Relaxed structures: Pm-3m AuZn(111) on P63/mmc BN(0001)

1 cell of AuZn(111) on 3 of BN(0001), with [1-10] along [1-100]; the film is strained by −2.4% and −2.4% in the plane and +2.9% along its normal. The learned potential PET-MAD placed the film on the substrate, for up to three pairs of terminations. DFT then relaxed up to 6 Å on each side of the interface, with the rest of the substrate held and the rest of the film rigid, and the same atoms of each slab alone.

The strained slab of Pm-3m AuZn(111) alone (7 Au and 7 Zn atoms), relaxed in r2SCAN+rVV10:
14
Lattice="0 4.3341 0 -3.7534 -2.1671 0 0 0 25.6" pbc="T T F"
Au -3.706 -0.753 7.003
Zn -1.207 3.575 7.386
Au -2.465 1.398 8.471
Zn -3.701 -0.743 9.618
Au -1.19 3.606 10.376
Zn -2.435 1.451 11.315
Au -3.692 -0.726 12.279
Zn -1.19 3.608 13.211
Au -2.442 1.439 14.155
Zn -3.693 -0.728 15.101
Au -1.19 3.604 15.889
Zn -2.444 1.441 17.089
Au -3.697 -0.725 17.97
Zn -1.196 3.61 18.602

The interface (7 Au, 18 B, 18 N and 7 Zn atoms), relaxed in r2SCAN+rVV10:
50
Lattice="0 4.3341 0 -3.7534 -2.1671 0 0 0 44.8" pbc="T T F"
B -3.737 -0.722 6.903
N -3.737 0.723 6.903
N -1.235 0.723 6.903
B -2.486 1.445 6.903
N -2.486 2.89 6.903
B -1.234 3.612 6.903
B -1.261 0.713 10.226
N -2.512 1.436 10.226
N -0.01 1.436 10.226
B -2.512 2.88 10.226
B -0.01 2.88 10.226
N -1.261 3.603 10.226
N -2.502 -1.445 13.595
B -1.251 -0.722 13.595
N -1.251 0.722 13.595
B -2.502 1.445 13.595
B 0 1.445 13.595
N 0 2.889 13.595
B -2.502 -1.445 16.83
N -1.251 -0.722 16.83
B -1.251 0.722 16.83
N -2.502 1.445 16.83
N 0 1.445 16.83
B 0 2.889 16.83
N -2.525 -1.403 20.141
B -1.274 -0.68 20.14
N -1.274 0.764 20.14
B -2.525 1.487 20.139
B -0.023 1.487 20.142
N -0.023 2.931 20.14
B -2.554 -1.36 23.435
N -1.303 -0.643 23.425
B -1.297 0.799 23.435
N -0.051 1.524 23.387
B -0.056 2.965 23.436
N -2.554 1.524 23.48
Zn -2.547 1.523 26.38
Au -0.041 1.529 26.968
Zn -1.29 -0.632 27.889
Au -2.526 1.563 29.075
Zn -0.024 1.561 29.849
Au -1.292 -0.635 30.785
Zn -2.542 1.534 31.747
Au -0.04 1.534 32.679
Zn -1.292 -0.631 33.634
Au -2.543 1.534 34.575
Zn -0.043 1.535 35.356
Au -1.293 -0.635 36.488
Zn -2.545 1.532 37.54
Au -0.042 1.531 37.97

The strained slab of Pm-3m AuZn(111) alone (7 Au and 7 Zn atoms), relaxed in r2SCAN+rVV10:
14
Lattice="0 4.3341 0 -3.7534 -2.1671 0 0 0 25.6" pbc="T T F"
Zn -2.543 1.543 6.988
Au -0.037 1.549 7.596
Zn -1.286 -0.617 8.549
Au -2.526 1.565 9.709
Zn -0.025 1.564 10.479
Au -1.294 -0.635 11.442
Zn -2.538 1.546 12.381
Au -0.036 1.546 13.314
Zn -1.288 -0.62 14.269
Au -2.54 1.546 15.21
Zn -0.039 1.546 15.991
Au -1.289 -0.624 17.123
Zn -2.542 1.544 18.175
Au -0.039 1.542 18.605
